Relaxed structures: Al0.125Ga0.875N/In0.25Al0.75N on GaN(0001)

Each layer is strained to the substrate's lattice, and an alloy is one quasirandom cell.

A superlattice of the two layers (Al20Ga21In7N48), relaxed in r2SCAN:
96
Lattice="6.364 0 0 -3.182 5.5114 0 0 0 31.0625" pbc="T T T"
N -0.019 1.839 0.585
N -1.595 4.559 0.597
N 3.17 1.826 0.774
N 1.55 4.558 0.829
Ga 1.554 0.89 1.292
Ga 4.778 0.915 1.348
Al -0.041 3.64 1.257
Ga 3.187 3.668 1.361
N 1.566 0.897 3.246
N -0.035 3.647 3.171
N 4.763 0.908 3.283
N 3.174 3.661 3.294
Ga -0.013 1.832 3.884
Ga 3.161 1.816 3.889
Ga -1.594 4.575 3.889
Ga 1.556 4.568 3.864
N -0.009 1.829 5.826
N 3.167 1.82 5.841
N -1.594 4.582 5.836
N 1.569 4.578 5.821
Ga 3.168 3.666 6.449
Ga 1.575 0.908 6.471
Ga 4.766 0.904 6.46
Ga -0.01 3.659 6.472
N 1.545 0.929 8.426
N 4.807 0.928 8.417
N -0.006 3.625 8.419
N 3.175 3.673 8.396
Al -0.007 1.834 9.031
Ga 3.178 1.83 9.009
Ga -1.593 4.583 9.034
Ga 1.581 4.585 9.034
N 3.185 1.837 10.946
N -0.003 1.88 10.928
N -1.556 4.569 10.985
N 1.555 4.571 10.986
Ga 1.59 0.925 11.56
Ga 4.775 0.923 11.575
Al 0.002 3.667 11.583
Ga 3.181 3.668 11.585
N 1.607 0.931 13.497
N 4.771 0.928 13.52
N 0.009 3.675 13.486
N 3.186 3.667 13.528
Ga 0.014 1.831 14.128
Ga -1.588 4.609 14.12
Ga 1.602 4.602 14.145
Ga 3.182 1.836 14.183
N -1.687 4.681 16.049
N 0.024 1.711 16.053
N 1.711 4.666 16.092
N 3.184 1.838 16.173
Al 1.571 0.909 16.73
Al 4.816 0.932 16.688
Al 3.214 3.708 16.677
In -0.008 3.671 16.782
N 3.352 3.775 18.537
N 4.944 1.02 18.554
N 1.479 0.861 18.662
N -0.098 3.619 18.912
In 3.209 1.861 19.331
Al 0.016 1.827 19.394
Al -1.599 4.616 19.375
In 1.664 4.631 19.398
N 0 1.828 21.346
N -1.615 4.606 21.303
N 3.193 1.861 21.465
N 1.615 4.604 21.518
Al 1.608 0.912 21.942
Al -0.016 3.699 21.931
Al 4.765 0.93 22.005
Al 3.202 3.686 22.024
N 1.727 0.855 23.806
N -0.01 3.831 23.825
N 4.652 0.874 23.861
N 3.195 3.675 23.919
In 0.022 1.845 24.496
Al 3.179 1.828 24.51
Al -1.589 4.623 24.471
Al 1.592 4.617 24.462
N -1.697 4.687 26.344
N 1.702 4.669 26.364
N 3.172 1.833 26.457
N 0.017 1.714 26.578
Al 3.199 3.706 26.989
Al 1.582 0.895 27.105
Al 4.785 0.915 27.055
In -0.014 3.715 27.143
N 4.898 0.977 28.923
N 3.331 3.756 28.873
N 1.481 0.829 29.027
N -0.117 3.601 29.256
Al -0.005 1.799 29.706
In 3.189 1.848 29.71
Al -1.613 4.589 29.728
In 1.643 4.598 29.778
